Relaxed structures from a DFT study of an adlayer of dmap on Si-terminated NiSi2(111)

They can include metastable forms and reference structures, such as a clean host or a free molecule. Learned potentials proposed many of the starting structures, and made any amorphous part.

A slab (C10H24N2Ni48O2Si96), relaxed in rev-vdW-DF2 with the first 72 atoms held:
182
Lattice="13.3188 0 0 -6.6594 11.5344 0 0 0 32.5" pbc="T T F"
Si 2.22 0 6
Si 8.879 0 6
Si -1.11 1.922 6
Si 5.549 1.922 6
Si 2.22 3.845 6
Si 8.879 3.845 6
Si -1.11 5.767 6
Si 5.55 5.767 6
Si -4.44 7.69 6
Si 2.22 7.69 6
Si -1.11 9.612 6
Si 5.55 9.612 6
Ni 4.44 0 6.785
Ni 11.099 0 6.785
Ni 1.11 1.922 6.785
Ni 7.769 1.922 6.785
Ni -2.22 3.845 6.785
Ni 4.44 3.845 6.785
Ni 1.11 5.767 6.785
Ni 7.769 5.767 6.785
Ni -2.22 7.69 6.785
Ni 4.44 7.69 6.785
Ni -5.549 9.612 6.785
Ni 1.11 9.612 6.785
Si 0 0 7.57
Si 6.659 0 7.57
Si 3.33 1.922 7.57
Si 9.989 1.922 7.57
Si 0 3.845 7.57
Si 6.659 3.845 7.57
Si -3.33 5.767 7.57
Si 3.33 5.767 7.57
Si 0 7.69 7.57
Si 6.659 7.69 7.57
Si -3.33 9.612 7.57
Si 3.33 9.612 7.57
Si 4.44 0 9.139
Si 11.099 0 9.139
Si 1.11 1.922 9.139
Si 7.769 1.922 9.139
Si -2.22 3.845 9.139
Si 4.44 3.845 9.139
Si 1.11 5.767 9.139
Si 7.769 5.767 9.139
Si -2.22 7.69 9.139
Si 4.44 7.69 9.139
Si -5.549 9.612 9.139
Si 1.11 9.612 9.139
Ni 0 0 9.924
Ni 6.659 0 9.924
Ni 3.33 1.922 9.924
Ni 9.989 1.922 9.924
Ni 0 3.845 9.924
Ni 6.659 3.845 9.924
Ni -3.33 5.767 9.924
Ni 3.33 5.767 9.924
Ni 0 7.69 9.924
Ni 6.659 7.69 9.924
Ni -3.33 9.612 9.924
Ni 3.33 9.612 9.924
Si 2.22 0 10.709
Si 8.879 0 10.709
Si -1.11 1.922 10.709
Si 5.549 1.922 10.709
Si 2.22 3.845 10.709
Si 8.879 3.845 10.709
Si -1.11 5.767 10.709
Si 5.55 5.767 10.709
Si -4.44 7.69 10.709
Si 2.22 7.69 10.709
Si -1.11 9.612 10.709
Si 5.55 9.612 10.709
Si 0.009 0.012 12.28
Si 6.666 0.008 12.276
Si 3.34 1.933 12.274
Si 9.993 1.93 12.28
Si 0.006 3.853 12.283
Si 6.66 3.852 12.275
Si -3.325 5.78 12.28
Si 3.34 5.776 12.281
Si 0.004 7.702 12.279
Si 6.668 7.701 12.281
Si -3.317 9.623 12.283
Si 3.339 9.629 12.281
Ni 2.225 7.704 13.048
Ni 2.232 0.014 13.063
Ni 8.879 0.011 13.069
Ni -1.105 1.929 13.068
Ni 5.555 1.924 13.069
Ni 2.228 3.849 13.06
Ni 8.874 3.854 13.051
Ni -1.104 5.777 13.056
Ni 5.562 5.774 13.065
Ni -4.433 7.702 13.056
Ni -1.096 9.622 13.082
Ni 5.561 9.625 13.059
Si -2.222 3.854 13.834
Si 4.447 3.852 13.848
Si 1.115 5.775 13.826
Si 4.448 7.699 13.837
Si -5.542 9.617 13.845
Si 4.444 0.004 13.863
Si 11.102 0.002 13.858
Si 1.113 1.931 13.855
Si 7.772 1.932 13.857
Si 7.778 5.78 13.873
Si -2.219 7.69 13.861
Si 1.125 9.617 13.874
Si 2.228 0.015 15.442
Si 5.553 1.923 15.45
Si 8.871 3.851 15.433
Si 2.224 7.687 15.429
Si 8.88 0.026 15.458
Si 12.202 1.914 15.462
Si 2.239 3.853 15.453
Si -1.103 5.771 15.458
Si 5.56 5.776 15.459
Si -4.427 7.707 15.464
Si -1.087 9.614 15.463
Si 5.571 9.619 15.463
Ni 11.088 3.854 16.115
Ni 1.114 5.773 16.112
Ni 4.439 7.695 16.12
Ni -5.538 9.626 16.144
Ni 4.448 0 16.177
Ni 1.111 1.936 16.158
Ni 7.767 1.939 16.174
Ni 4.454 3.845 16.156
Ni 7.796 5.791 16.177
Ni -2.213 7.685 16.175
Ni 1.151 9.623 16.195
Ni 4.436 11.521 16.169
Si 0.007 0.017 16.912
Si 6.673 0.004 16.914
Si 3.324 1.933 16.903
Si 10.005 1.951 16.895
Si 0.004 3.842 16.933
Si 6.665 3.877 16.884
Si 3.327 5.776 16.899
Si 0.022 7.692 16.881
Si -3.335 9.611 16.893
Si 3.374 9.592 16.948
Si -3.306 5.75 16.974
Si 6.649 7.708 16.971
H -0.738 5.903 18.536
O -0.059 3.936 18.615
O 6.595 7.809 18.664
H 4.614 7.266 18.858
H 5.543 9.981 19.002
N 3.478 9.579 19.071
H 2.115 11.202 19.102
H 10.502 0.126 19.205
H 10.949 3.688 19.168
H 8.656 4.06 19.163
C -0.705 5.05 19.246
N -3.213 5.604 19.168
H 2.668 7.609 19.161
H 7.996 5.72 19.281
H 1.489 8.932 19.321
H -2.108 7.406 19.383
H -3.878 7.593 19.403
C 5.372 7.849 19.41
C 3.09 10.935 19.537
C -2.146 4.663 19.625
C 8.802 5.054 19.61
C 2.498 8.601 19.602
C 4.874 9.305 19.558
C -3.045 6.959 19.738
H 1.157 5.722 20.088
C 0.148 5.461 20.436
H 5.939 6.142 20.609
H 4.903 9.61 20.62
H 3.02 10.937 20.638
H -2.247 4.562 20.723
H 8.796 4.968 20.711
H 2.584 8.547 20.7
H -3.048 6.902 20.841
C 5.625 7.185 20.756
H -0.289 6.328 20.955
H 0.231 4.626 21.148
H 6.415 7.719 21.307
H 4.71 7.186 21.368

A slab (C10H24N2Ni48O2Si96), relaxed in rev-vdW-DF2 with the first 72 atoms held:
182
Lattice="13.3188 0 0 -6.6594 11.5344 0 0 0 32.5" pbc="T T F"
Si 2.22 0 6
Si 8.879 0 6
Si -1.11 1.922 6
Si 5.549 1.922 6
Si 2.22 3.845 6
Si 8.879 3.845 6
Si -1.11 5.767 6
Si 5.55 5.767 6
Si -4.44 7.69 6
Si 2.22 7.69 6
Si -1.11 9.612 6
Si 5.55 9.612 6
Ni 4.44 0 6.785
Ni 11.099 0 6.785
Ni 1.11 1.922 6.785
Ni 7.769 1.922 6.785
Ni -2.22 3.845 6.785
Ni 4.44 3.845 6.785
Ni 1.11 5.767 6.785
Ni 7.769 5.767 6.785
Ni -2.22 7.69 6.785
Ni 4.44 7.69 6.785
Ni -5.549 9.612 6.785
Ni 1.11 9.612 6.785
Si 0 0 7.57
Si 6.659 0 7.57
Si 3.33 1.922 7.57
Si 9.989 1.922 7.57
Si 0 3.845 7.57
Si 6.659 3.845 7.57
Si -3.33 5.767 7.57
Si 3.33 5.767 7.57
Si 0 7.69 7.57
Si 6.659 7.69 7.57
Si -3.33 9.612 7.57
Si 3.33 9.612 7.57
Si 4.44 0 9.139
Si 11.099 0 9.139
Si 1.11 1.922 9.139
Si 7.769 1.922 9.139
Si -2.22 3.845 9.139
Si 4.44 3.845 9.139
Si 1.11 5.767 9.139
Si 7.769 5.767 9.139
Si -2.22 7.69 9.139
Si 4.44 7.69 9.139
Si -5.549 9.612 9.139
Si 1.11 9.612 9.139
Ni 0 0 9.924
Ni 6.659 0 9.924
Ni 3.33 1.922 9.924
Ni 9.989 1.922 9.924
Ni 0 3.845 9.924
Ni 6.659 3.845 9.924
Ni -3.33 5.767 9.924
Ni 3.33 5.767 9.924
Ni 0 7.69 9.924
Ni 6.659 7.69 9.924
Ni -3.33 9.612 9.924
Ni 3.33 9.612 9.924
Si 2.22 0 10.709
Si 8.879 0 10.709
Si -1.11 1.922 10.709
Si 5.549 1.922 10.709
Si 2.22 3.845 10.709
Si 8.879 3.845 10.709
Si -1.11 5.767 10.709
Si 5.55 5.767 10.709
Si -4.44 7.69 10.709
Si 2.22 7.69 10.709
Si -1.11 9.612 10.709
Si 5.55 9.612 10.709
Si 0.004 0.005 12.278
Si 6.67 0.009 12.281
Si 3.336 1.931 12.285
Si 9.995 1.934 12.272
Si 6.667 3.85 12.278
Si 0.006 3.851 12.281
Si -3.32 5.775 12.278
Si 3.334 5.779 12.283
Si 0.008 7.699 12.284
Si 6.666 7.701 12.276
Si -3.324 9.625 12.283
Si 3.342 9.623 12.278
Ni 2.218 0.01 13.056
Ni 8.895 0.012 13.062
Ni -1.111 1.924 13.063
Ni 5.557 1.925 13.064
Ni 2.222 3.855 13.063
Ni 8.886 3.851 13.067
Ni -1.1 5.772 13.065
Ni 5.56 5.776 13.051
Ni -4.435 7.695 13.055
Ni 2.228 7.706 13.054
Ni -1.103 9.626 13.06
Ni 5.557 9.616 13.084
Si 1.114 1.928 13.844
Si 4.442 3.849 13.837
Si 7.772 5.773 13.847
Si -2.211 7.697 13.839
Si 1.113 9.617 13.841
Si 4.432 0.004 13.874
Si 11.105 0.002 13.863
Si 7.772 1.924 13.852
Si -2.213 3.849 13.852
Si 1.122 5.782 13.876
Si 4.439 7.685 13.864
Si -5.536 9.617 13.866
Si 8.894 0.003 15.441
Si -1.106 1.92 15.442
Si 8.885 3.853 15.446
Si 5.565 5.761 15.432
Si -4.429 7.684 15.437
Si 2.215 0.011 15.463
Si 5.561 1.915 15.457
Si 2.226 3.848 15.469
Si -1.097 5.764 15.459
Si 2.228 7.706 15.459
Si -1.101 9.615 15.465
Si 5.559 9.609 15.465
Ni 1.106 1.938 16.137
Ni 4.454 3.847 16.119
Ni -2.216 7.69 16.121
Ni 1.113 9.628 16.133
Ni 7.785 1.925 16.162
Ni -2.215 3.842 16.162
Ni 1.137 5.784 16.181
Ni 7.778 5.768 16.161
Ni 4.438 7.666 16.178
Ni -5.518 9.613 16.182
Ni -2.232 11.526 16.179
Ni 4.454 11.526 16.179
Si 6.668 7.691 16.846
Si 0.03 0.011 16.918
Si 6.655 0.009 16.897
Si 9.999 1.921 16.881
Si 6.653 3.844 16.898
Si 0.007 3.865 16.901
Si -3.312 5.782 16.904
Si 3.319 9.598 16.917
Si 3.35 1.92 16.957
Si 3.354 5.731 16.984
Si 0.007 7.679 16.956
Si -3.298 9.584 16.985
H 1.974 3.664 18.538
H -0.827 9.742 18.531
O 3.265 2.033 18.641
O -0.056 7.81 18.64
H 5.623 5.982 19.104
H 8.665 7.737 19.1
H 4.714 3.853 19.159
N 3.545 5.59 19.17
H -2.355 7.464 19.16
N -3.278 9.343 19.169
C 2.67 3.186 19.257
H 4.584 7.431 19.254
C -0.757 8.903 19.253
H -5.391 9.359 19.253
H 1.436 5.62 19.437
H 2.215 7.208 19.422
H -2.253 11.186 19.437
H -4.019 11.302 19.421
C 3.776 4.187 19.625
C 4.72 6.392 19.579
C -2.177 8.444 19.624
C -4.558 8.724 19.576
C 2.324 6.173 19.766
C -3.175 10.691 19.765
H 1.066 2.023 20.111
H 1.052 9.716 20.1
C 1.857 2.709 20.449
C 0.065 9.374 20.442
H 3.928 4.218 20.722
H 4.83 6.35 20.677
H -2.278 8.33 20.721
H -4.577 8.605 20.674
H 2.399 6.154 20.869
H -3.197 10.616 20.868
H 1.384 3.557 20.967
H -0.433 10.21 20.957
H 2.506 2.18 21.165
H 0.2 8.551 21.161

A slab (C10H24N2Ni48O2Si96), relaxed in rev-vdW-DF2 with the first 72 atoms held:
182
Lattice="13.3188 0 0 -6.6594 11.5344 0 0 0 32.5" pbc="T T F"
Si 2.22 0 6
Si 8.879 0 6
Si -1.11 1.922 6
Si 5.549 1.922 6
Si 2.22 3.845 6
Si 8.879 3.845 6
Si -1.11 5.767 6
Si 5.55 5.767 6
Si -4.44 7.69 6
Si 2.22 7.69 6
Si -1.11 9.612 6
Si 5.55 9.612 6
Ni 4.44 0 6.785
Ni 11.099 0 6.785
Ni 1.11 1.922 6.785
Ni 7.769 1.922 6.785
Ni -2.22 3.845 6.785
Ni 4.44 3.845 6.785
Ni 1.11 5.767 6.785
Ni 7.769 5.767 6.785
Ni -2.22 7.69 6.785
Ni 4.44 7.69 6.785
Ni -5.549 9.612 6.785
Ni 1.11 9.612 6.785
Si 0 0 7.57
Si 6.659 0 7.57
Si 3.33 1.922 7.57
Si 9.989 1.922 7.57
Si 0 3.845 7.57
Si 6.659 3.845 7.57
Si -3.33 5.767 7.57
Si 3.33 5.767 7.57
Si 0 7.69 7.57
Si 6.659 7.69 7.57
Si -3.33 9.612 7.57
Si 3.33 9.612 7.57
Si 4.44 0 9.139
Si 11.099 0 9.139
Si 1.11 1.922 9.139
Si 7.769 1.922 9.139
Si -2.22 3.845 9.139
Si 4.44 3.845 9.139
Si 1.11 5.767 9.139
Si 7.769 5.767 9.139
Si -2.22 7.69 9.139
Si 4.44 7.69 9.139
Si -5.549 9.612 9.139
Si 1.11 9.612 9.139
Ni 0 0 9.924
Ni 6.659 0 9.924
Ni 3.33 1.922 9.924
Ni 9.989 1.922 9.924
Ni 0 3.845 9.924
Ni 6.659 3.845 9.924
Ni -3.33 5.767 9.924
Ni 3.33 5.767 9.924
Ni 0 7.69 9.924
Ni 6.659 7.69 9.924
Ni -3.33 9.612 9.924
Ni 3.33 9.612 9.924
Si 2.22 0 10.709
Si 8.879 0 10.709
Si -1.11 1.922 10.709
Si 5.549 1.922 10.709
Si 2.22 3.845 10.709
Si 8.879 3.845 10.709
Si -1.11 5.767 10.709
Si 5.55 5.767 10.709
Si -4.44 7.69 10.709
Si 2.22 7.69 10.709
Si -1.11 9.612 10.709
Si 5.55 9.612 10.709
Si 0.004 0.008 12.279
Si 6.67 0.013 12.275
Si 3.336 1.93 12.284
Si 9.991 1.93 12.276
Si 0.005 3.856 12.28
Si 6.67 3.854 12.281
Si -3.322 5.778 12.282
Si 3.334 5.778 12.279
Si 0.013 7.7 12.282
Si 6.668 7.706 12.28
Si -3.321 9.623 12.281
Si 3.336 9.62 12.275
Ni 5.556 5.781 13.049
Ni 2.223 0.005 13.069
Ni 8.886 0.002 13.07
Ni -1.114 1.93 13.053
Ni 5.558 1.928 13.062
Ni 2.227 3.853 13.058
Ni 8.891 3.852 13.066
Ni -1.104 5.779 13.055
Ni -4.431 7.702 13.061
Ni 2.233 7.7 13.082
Ni -1.096 9.627 13.062
Ni 5.548 9.624 13.066
Si 1.108 1.93 13.838
Si 4.445 3.853 13.831
Si 7.777 5.776 13.842
Si -2.213 7.696 13.837
Si 4.443 0.01 13.854
Si 11.103 0.008 13.859
Si 7.776 1.929 13.851
Si -2.21 3.856 13.871
Si 1.111 5.766 13.859
Si 4.456 7.695 13.871
Si -5.55 9.614 13.862
Si 1.116 9.617 13.862
Si 12.204 1.923 15.435
Si 5.56 5.766 15.432
Si -1.098 9.631 15.438
Si 8.885 -0.001 15.451
Si 5.572 1.936 15.458
Si 2.227 3.844 15.46
Si 8.888 3.847 15.459
Si -1.098 5.784 15.459
Si -4.423 7.694 15.464
Si 2.241 7.691 15.463
Si 5.551 9.637 15.453
Si -4.449 11.527 15.463
Ni 1.098 1.928 16.121
Ni 4.447 3.853 16.119
Ni 7.777 5.769 16.128
Ni -2.21 7.709 16.129
Ni 4.444 0.019 16.157
Ni 11.098 0.015 16.176
Ni 7.784 1.923 16.161
Ni -2.192 3.861 16.177
Ni 1.112 5.76 16.173
Ni 4.481 7.7 16.189
Ni 1.121 9.612 16.178
Ni 7.761 9.598 16.175
Si 0.015 0.019 16.91
Si 6.655 0.011 16.904
Si 3.332 1.921 16.939
Si 9.996 1.951 16.886
Si 6.662 3.861 16.915
Si 3.346 5.767 16.87
Si -0.006 7.689 16.889
Si -3.317 9.636 16.893
Si 3.349 9.615 16.916
Si 0.022 3.825 16.979
Si -3.312 5.758 16.953
Si 6.706 7.662 16.963
H 2.593 3.982 18.547
H -4.056 7.827 18.536
O 3.264 2.011 18.62
O -3.332 5.878 18.644
H 5.362 5.944 19.13
H 0.946 1.77 19.17
H 11.961 2.162 19.169
N 0.109 3.689 19.169
H 7.66 5.598 19.151
N 6.791 7.503 19.167
C 2.617 3.126 19.254
H -2.002 3.827 19.31
C -4.014 6.986 19.259
H 4.678 7.588 19.27
H 1.232 5.482 19.378
H -0.537 5.684 19.389
H 7.885 9.309 19.4
H 6.117 9.488 19.385
C 1.173 2.744 19.627
C -1.196 3.151 19.621
C 7.868 6.571 19.622
C 5.495 6.931 19.596
C 0.29 5.046 19.732
C 6.944 8.857 19.739
H 4.481 3.778 20.114
H -2.195 7.764 20.113
C 3.465 3.526 20.451
C -3.187 7.434 20.452
H 1.069 2.643 20.725
H -1.19 3.055 20.721
H 7.761 6.454 20.718
H 5.481 6.826 20.695
H 0.281 4.996 20.836
H 6.922 8.803 20.843
H 3.032 4.396 20.968
H -3.671 8.271 20.977
H 3.534 2.689 21.163
H -3.064 6.6 21.162

A slab (C10H24N2Ni48O2Si96), relaxed in rev-vdW-DF2 with the first 72 atoms held:
182
Lattice="13.3188 0 0 -6.6594 11.5344 0 0 0 32.5" pbc="T T F"
Si 2.22 0 6
Si 8.879 0 6
Si -1.11 1.922 6
Si 5.549 1.922 6
Si 2.22 3.845 6
Si 8.879 3.845 6
Si -1.11 5.767 6
Si 5.55 5.767 6
Si -4.44 7.69 6
Si 2.22 7.69 6
Si -1.11 9.612 6
Si 5.55 9.612 6
Ni 4.44 0 6.785
Ni 11.099 0 6.785
Ni 1.11 1.922 6.785
Ni 7.769 1.922 6.785
Ni -2.22 3.845 6.785
Ni 4.44 3.845 6.785
Ni 1.11 5.767 6.785
Ni 7.769 5.767 6.785
Ni -2.22 7.69 6.785
Ni 4.44 7.69 6.785
Ni -5.549 9.612 6.785
Ni 1.11 9.612 6.785
Si 0 0 7.57
Si 6.659 0 7.57
Si 3.33 1.922 7.57
Si 9.989 1.922 7.57
Si 0 3.845 7.57
Si 6.659 3.845 7.57
Si -3.33 5.767 7.57
Si 3.33 5.767 7.57
Si 0 7.69 7.57
Si 6.659 7.69 7.57
Si -3.33 9.612 7.57
Si 3.33 9.612 7.57
Si 4.44 0 9.139
Si 11.099 0 9.139
Si 1.11 1.922 9.139
Si 7.769 1.922 9.139
Si -2.22 3.845 9.139
Si 4.44 3.845 9.139
Si 1.11 5.767 9.139
Si 7.769 5.767 9.139
Si -2.22 7.69 9.139
Si 4.44 7.69 9.139
Si -5.549 9.612 9.139
Si 1.11 9.612 9.139
Ni 0 0 9.924
Ni 6.659 0 9.924
Ni 3.33 1.922 9.924
Ni 9.989 1.922 9.924
Ni 0 3.845 9.924
Ni 6.659 3.845 9.924
Ni -3.33 5.767 9.924
Ni 3.33 5.767 9.924
Ni 0 7.69 9.924
Ni 6.659 7.69 9.924
Ni -3.33 9.612 9.924
Ni 3.33 9.612 9.924
Si 2.22 0 10.709
Si 8.879 0 10.709
Si -1.11 1.922 10.709
Si 5.549 1.922 10.709
Si 2.22 3.845 10.709
Si 8.879 3.845 10.709
Si -1.11 5.767 10.709
Si 5.55 5.767 10.709
Si -4.44 7.69 10.709
Si 2.22 7.69 10.709
Si -1.11 9.612 10.709
Si 5.55 9.612 10.709
Si 0.003 0.013 12.277
Si 6.669 0.011 12.283
Si 3.338 1.939 12.281
Si 10 1.933 12.284
Si 0.005 3.853 12.276
Si 6.667 3.857 12.278
Si -3.321 5.78 12.274
Si 3.332 5.776 12.281
Si 0 7.697 12.274
Si 6.666 7.698 12.283
Si -3.32 9.622 12.283
Si 3.333 9.625 12.28
Ni 2.223 0.015 13.047
Ni 8.887 0.011 13.061
Ni -1.097 1.933 13.083
Ni 5.559 1.936 13.059
Ni 2.218 3.855 13.068
Ni 8.889 3.861 13.062
Ni -1.106 5.77 13.067
Ni 5.554 5.773 13.066
Ni -4.431 7.695 13.062
Ni 2.212 7.7 13.052
Ni -1.096 9.619 13.066
Ni 5.557 9.623 13.054
Si 4.445 0.009 13.836
Si 7.776 1.929 13.842
Si 4.437 7.699 13.83
Si -5.545 9.62 13.829
Si 11.101 0 13.861
Si 1.123 1.927 13.875
Si 4.441 3.848 13.857
Si -2.217 3.851 13.86
Si 1.11 5.777 13.855
Si 7.771 5.779 13.856
Si -2.212 7.697 13.851
Si 1.118 9.626 13.88
Si 8.882 3.866 15.44
Si -1.109 5.771 15.449
Si 2.204 7.694 15.434
Si -4.441 11.531 15.43
Si 8.891 0.017 15.472
Si -1.088 1.922 15.464
Si 5.567 1.931 15.46
Si 2.214 3.866 15.455
Si 5.542 5.762 15.462
Si -4.421 7.699 15.458
Si -1.099 9.62 15.461
Si 5.557 9.617 15.454
Ni 4.434 0.005 16.116
Ni 7.778 1.938 16.138
Ni 4.421 7.7 16.108
Ni -5.544 9.616 16.118
Ni 1.144 1.929 16.196
Ni -2.214 3.849 16.172
Ni 4.432 3.829 16.167
Ni 1.1 5.783 16.172
Ni 7.767 5.789 16.157
Ni -2.203 7.692 16.159
Ni 1.136 9.637 16.191
Ni 4.448 11.528 16.176
Si 3.368 1.9 16.948
Si 9.982 1.93 16.88
Si 0.009 3.849 16.912
Si 6.663 3.864 16.912
Si -3.339 5.781 16.904
Si 3.338 5.787 16.881
Si 0.009 7.724 16.899
Si 6.638 7.719 16.94
Si -3.334 9.621 16.898
Si -6.644 11.528 16.897
Si 6.636 0.024 16.962
Si 3.356 9.6 16.971
O 6.578 0.155 18.65
O 6.584 7.838 18.618
H 4.613 7.262 18.838
H -2.049 11.11 18.869
H 5.521 2.306 19.033
N 3.459 1.887 19.076
H 2.09 3.505 19.099
N 3.485 9.577 19.103
H 5.55 9.977 19.066
H 10.517 0.124 19.218
H 3.815 3.97 19.2
H 2.658 7.613 19.2
H 2.122 11.205 19.199
H -4.005 11.447 19.173
H 1.472 1.234 19.317
H 1.49 8.948 19.341
C 5.367 0.169 19.413
C 5.38 7.835 19.39
C 3.065 3.242 19.536
C 2.479 0.907 19.605
C 4.851 1.618 19.573
C 2.493 8.61 19.631
C 4.874 9.281 19.59
C 3.116 10.935 19.58
H 6.04 6.112 20.508
H 4.866 1.909 20.641
H 2.994 3.25 20.637
H -0.657 10.01 20.592
H 2.558 0.861 20.705
C 5.675 7.13 20.706
H 2.571 8.563 20.732
H 4.892 9.544 20.665
H 3.097 10.938 20.684
C -1.006 11.04 20.752
H 6.43 0.062 21.3
H 4.767 7.069 21.326
H 6.45 7.673 21.268
H -1.915 11.005 21.372

A slab (C15H36N3Ni48O3Si96), relaxed in rev-vdW-DF2 with the first 72 atoms held:
201
Lattice="13.3188 0 0 -6.6594 11.5344 0 0 0 32.5" pbc="T T F"
Si 2.22 0 6
Si 8.879 0 6
Si -1.11 1.922 6
Si 5.549 1.922 6
Si 2.22 3.845 6
Si 8.879 3.845 6
Si -1.11 5.767 6
Si 5.55 5.767 6
Si -4.44 7.69 6
Si 2.22 7.69 6
Si -1.11 9.612 6
Si 5.55 9.612 6
Ni 4.44 0 6.785
Ni 11.099 0 6.785
Ni 1.11 1.922 6.785
Ni 7.769 1.922 6.785
Ni -2.22 3.845 6.785
Ni 4.44 3.845 6.785
Ni 1.11 5.767 6.785
Ni 7.769 5.767 6.785
Ni -2.22 7.69 6.785
Ni 4.44 7.69 6.785
Ni -5.549 9.612 6.785
Ni 1.11 9.612 6.785
Si 0 0 7.57
Si 6.659 0 7.57
Si 3.33 1.922 7.57
Si 9.989 1.922 7.57
Si 0 3.845 7.57
Si 6.659 3.845 7.57
Si -3.33 5.767 7.57
Si 3.33 5.767 7.57
Si 0 7.69 7.57
Si 6.659 7.69 7.57
Si -3.33 9.612 7.57
Si 3.33 9.612 7.57
Si 4.44 0 9.139
Si 11.099 0 9.139
Si 1.11 1.922 9.139
Si 7.769 1.922 9.139
Si -2.22 3.845 9.139
Si 4.44 3.845 9.139
Si 1.11 5.767 9.139
Si 7.769 5.767 9.139
Si -2.22 7.69 9.139
Si 4.44 7.69 9.139
Si -5.549 9.612 9.139
Si 1.11 9.612 9.139
Ni 0 0 9.924
Ni 6.659 0 9.924
Ni 3.33 1.922 9.924
Ni 9.989 1.922 9.924
Ni 0 3.845 9.924
Ni 6.659 3.845 9.924
Ni -3.33 5.767 9.924
Ni 3.33 5.767 9.924
Ni 0 7.69 9.924
Ni 6.659 7.69 9.924
Ni -3.33 9.612 9.924
Ni 3.33 9.612 9.924
Si 2.22 0 10.709
Si 8.879 0 10.709
Si -1.11 1.922 10.709
Si 5.549 1.922 10.709
Si 2.22 3.845 10.709
Si 8.879 3.845 10.709
Si -1.11 5.767 10.709
Si 5.55 5.767 10.709
Si -4.44 7.69 10.709
Si 2.22 7.69 10.709
Si -1.11 9.612 10.709
Si 5.55 9.612 10.709
Si 0.011 0.012 12.282
Si 6.667 0.017 12.28
Si 3.337 1.933 12.283
Si 9.991 1.932 12.281
Si 0.007 3.861 12.28
Si 6.67 3.856 12.282
Si -3.322 5.777 12.283
Si 3.332 5.776 12.281
Si 0.01 7.701 12.282
Si 6.667 7.706 12.28
Si -3.328 9.621 12.281
Si 3.337 9.622 12.283
Ni -1.107 1.937 13.048
Ni 5.553 5.782 13.048
Ni -1.107 9.627 13.048
Ni 2.231 0.009 13.073
Ni 8.884 0.006 13.06
Ni 5.555 1.937 13.055
Ni 2.225 3.851 13.06
Ni 8.891 3.854 13.073
Ni -1.105 5.782 13.055
Ni -4.435 7.696 13.06
Ni 2.231 7.698 13.073
Ni 5.554 9.627 13.055
Si 11.103 0.01 13.84
Si 1.111 1.93 13.849
Si 4.444 3.855 13.84
Si 7.771 5.775 13.849
Si -2.215 7.7 13.84
Si 1.111 9.62 13.849
Si 4.452 0.014 13.874
Si 7.772 1.926 13.859
Si -2.207 3.859 13.874
Si 1.112 5.771 13.858
Si 4.452 7.704 13.873
Si -5.547 9.616 13.858
Si -1.107 1.93 15.43
Si 5.552 5.774 15.43
Si -1.107 9.619 15.43
Si 8.889 0.002 15.465
Si 5.564 1.947 15.458
Si 2.23 3.846 15.465
Si 8.884 3.843 15.469
Si -1.096 5.792 15.458
Si -4.429 7.691 15.465
Si 2.224 7.688 15.469
Si 5.564 9.637 15.458
Si -4.435 11.533 15.469
Ni 11.101 0.016 16.134
Ni 1.108 1.926 16.137
Ni 4.442 3.861 16.134
Ni 7.767 5.771 16.137
Ni -2.217 7.706 16.134
Ni 1.108 9.616 16.137
Ni 4.469 0.022 16.179
Ni 7.771 1.914 16.172
Ni -2.19 3.867 16.179
Ni 1.111 5.759 16.171
Ni 4.469 7.711 16.178
Ni 7.771 9.603 16.171
Si 0.001 0.016 16.909
Si 10.003 1.948 16.881
Si 6.66 3.861 16.91
Si 3.344 5.793 16.881
Si 0.001 7.706 16.909
Si -3.316 9.637 16.881
Si 3.343 1.915 16.96
Si 0.025 3.831 16.969
Si -3.316 5.76 16.96
Si 6.684 7.676 16.969
Si 3.343 9.604 16.96
Si 0.025 11.52 16.969
H 9.269 0.134 18.563
H 2.607 3.981 18.559
H -4.053 7.825 18.559
O 3.303 2.022 18.658
O -3.357 5.865 18.657
O 3.303 9.708 18.657
H 0.968 1.777 19.156
H 11.982 2.171 19.161
N 0.13 3.691 19.202
H 7.625 5.622 19.156
H 5.32 6.019 19.16
N 6.789 7.538 19.201
H 0.967 9.465 19.156
H -1.338 9.862 19.161
N 0.132 11.38 19.202
C 2.635 3.134 19.276
H -1.979 3.832 19.332
C -4.025 6.978 19.276
H 4.68 7.681 19.331
C 2.636 10.82 19.278
H -1.978 11.524 19.332
H 7.912 1.637 19.41
H 6.145 1.836 19.423
H 1.249 5.484 19.408
H -0.519 5.68 19.421
H 7.91 9.33 19.408
H 6.142 9.527 19.421
C 1.192 2.74 19.64
C -1.176 3.149 19.636
C 7.85 6.585 19.64
C 5.482 6.997 19.635
C 1.192 10.427 19.64
C -1.175 10.84 19.636
C 6.972 1.198 19.766
C 0.309 5.044 19.765
C 6.969 8.89 19.765
H 4.475 3.848 20.144
H -2.185 7.69 20.145
H 4.476 11.529 20.15
C 3.467 3.559 20.476
C -3.193 7.402 20.476
C 3.467 11.24 20.48
H 1.089 2.608 20.736
H -1.18 3.03 20.736
H 7.747 6.454 20.736
H 5.478 6.878 20.735
H 1.088 10.295 20.736
H -1.18 10.721 20.736
H 6.965 1.151 20.871
H 0.303 4.997 20.87
H 6.963 8.843 20.87
H 9.667 0.561 20.999
H 3.007 4.416 20.993
H -3.653 8.26 20.993
H 3.556 2.726 21.191
H -3.105 6.569 21.191
H 3.556 10.404 21.192
